Relaxed surfaces of Sc7As2Te2 (Imm2)

Miller indices refer to the conventional cell with roughly a = 3.9 Å, b = 14.4 Å, c = 8.7 Å. A slab's termination, or an adsorbate's site, needn't be the most stable one. Unless it was free, the lattice is the bulk crystal's, which may come from another functional.

A (010) slab (2 As, 7 Sc and 2 Te atoms), relaxed in RPBE with the first 5 atoms held:
11
Lattice="3.9085 0 0 0 8.8471 0 0 0 20.3443" pbc="T T F"
As 0 8.152 9.146
As 1.954 3.728 9.355
Sc 0 5.447 10.251
Sc 0 2.112 10.613
Sc 1.954 8.037 11.051
Sc 0 3.714 7.387
Sc 1.954 6.336 8.04
Sc 1.954 1.154 8.156
Sc 1.954 4.345 12.357
Te 1.954 1.511 12.795
Te 0 6.497 12.985

A (010) slab (2 As, 7 Sc and 2 Te atoms), relaxed in RPBE with the first 5 atoms held:
11
Lattice="3.9085 0 0 0 8.8471 0 0 0 20.3443" pbc="T T F"
Sc 0 3.714 6.137
Sc 1.954 6.336 6.79
Sc 1.954 1.154 6.906
As 0 8.152 7.896
As 1.954 3.728 8.105
Sc 0 5.471 8.922
Sc 0 2.032 9.33
Sc 1.954 7.918 9.922
Sc 1.954 4.288 11.039
Te 1.954 1.471 11.531
Te 0 6.394 11.748

A (010) slab (2 As, 7 Sc and 2 Te atoms), relaxed in RPBE with the first 6 atoms held:
11
Lattice="3.9085 0 0 0 8.8471 0 0 0 20.3443" pbc="T T F"
Te 0 6.497 6.109
Te 1.954 1.511 6.299
Sc 1.954 4.345 6.737
Sc 1.954 8.037 8.043
Sc 0 2.112 8.481
Sc 0 5.447 8.843
As 1.954 3.707 9.685
As 0 8.314 9.978
Sc 1.954 1.216 10.989
Sc 1.954 6.393 11.018
Sc 0 3.776 11.689

A (010) slab with H added as an adsorbate (4 As, 1 H, 14 Sc and 4 Te atoms), relaxed in RPBE with the first 12 atoms held:
23
Lattice="7.8169 0 0 0 8.8471 0 0 0 20.3443" pbc="T T F"
Te 0 6.497 6.109
Te 3.908 6.497 6.109
Te 1.954 1.511 6.299
Te 5.863 1.511 6.299
Sc 1.954 4.345 6.737
Sc 5.863 4.345 6.737
Sc 1.954 8.037 8.043
Sc 5.863 8.037 8.043
Sc 0 2.112 8.481
Sc 3.908 2.112 8.481
Sc 0 5.447 8.843
Sc 3.908 5.447 8.843
As 1.954 3.701 9.614
As 5.863 3.716 9.769
As 3.916 8.295 9.99
As 7.809 8.302 9.99
Sc 1.958 1.209 10.973
Sc 5.859 1.214 10.997
Sc 1.952 6.395 11.032
Sc 5.864 6.356 11.006
Sc 0.171 3.818 11.702
Sc 3.738 3.823 11.702
H 1.953 4.866 12.43

A (010) slab with H added as an adsorbate (4 As, 1 H, 14 Sc and 4 Te atoms), relaxed in RPBE with the first 12 atoms held:
23
Lattice="7.8169 0 0 0 8.8471 0 0 0 20.3443" pbc="T T F"
Te 0 6.497 6.109
Te 3.908 6.497 6.109
Te 1.954 1.511 6.299
Te 5.863 1.511 6.299
Sc 1.954 4.345 6.737
Sc 5.863 4.345 6.737
Sc 1.954 8.037 8.043
Sc 5.863 8.037 8.043
Sc 0 2.112 8.481
Sc 3.908 2.112 8.481
Sc 0 5.447 8.843
Sc 3.908 5.447 8.843
As 1.955 3.689 9.701
As 5.862 3.689 9.701
As 0 8.33 9.918
As 3.908 8.418 10.017
Sc 1.972 6.427 11.029
Sc 5.845 6.427 11.029
Sc 1.802 1.232 11.068
Sc 6.014 1.232 11.068
Sc 0 3.785 11.687
Sc 3.908 3.822 11.692
H 0 1.765 12.168

A (010) slab with OH added as an adsorbate (4 As, 1 H, 1 O, 14 Sc and 4 Te atoms), relaxed in RPBE with the first 12 atoms held:
24
Lattice="7.8169 0 0 0 8.8471 0 0 0 20.3443" pbc="T T F"
Te 0 6.497 6.109
Te 3.908 6.497 6.109
Te 1.954 1.511 6.299
Te 5.863 1.511 6.299
Sc 1.954 4.345 6.737
Sc 5.863 4.345 6.737
Sc 1.954 8.037 8.043
Sc 5.863 8.037 8.043
Sc 0 2.112 8.481
Sc 3.908 2.112 8.481
Sc 0 5.447 8.843
Sc 3.908 5.447 8.843
As 5.863 3.685 9.629
As 1.954 3.706 9.763
As 0.009 8.315 9.978
As 3.899 8.317 9.977
Sc 1.953 1.212 11.032
Sc 5.864 1.183 10.984
Sc 1.955 6.377 11.005
Sc 5.862 6.453 11.04
Sc 4.041 3.856 11.717
Sc 7.685 3.86 11.716
O 5.862 4.851 12.631
H 5.862 5.143 13.56

A (010) slab with OH added as an adsorbate (4 As, 1 H, 1 O, 14 Sc and 4 Te atoms), relaxed in RPBE with the first 12 atoms held:
24
Lattice="7.8169 0 0 0 8.8471 0 0 0 20.3443" pbc="T T F"
Te 0 6.497 6.109
Te 3.908 6.497 6.109
Te 1.954 1.511 6.299
Te 5.863 1.511 6.299
Sc 1.954 4.345 6.737
Sc 5.863 4.345 6.737
Sc 1.954 8.037 8.043
Sc 5.863 8.037 8.043
Sc 0 2.112 8.481
Sc 3.908 2.112 8.481
Sc 0 5.447 8.843
Sc 3.908 5.447 8.843
As 1.954 3.657 9.704
As 5.861 3.704 9.718
As 3.939 8.353 9.891
As 7.79 8.356 9.899
Sc 5.858 1.229 11.008
Sc 5.862 6.398 10.994
Sc 1.956 1.029 11.204
Sc 1.948 6.637 11.208
Sc 0.039 3.79 11.692
Sc 3.865 3.784 11.696
O 1.905 8.254 12.574
H 2.433 8.248 13.389
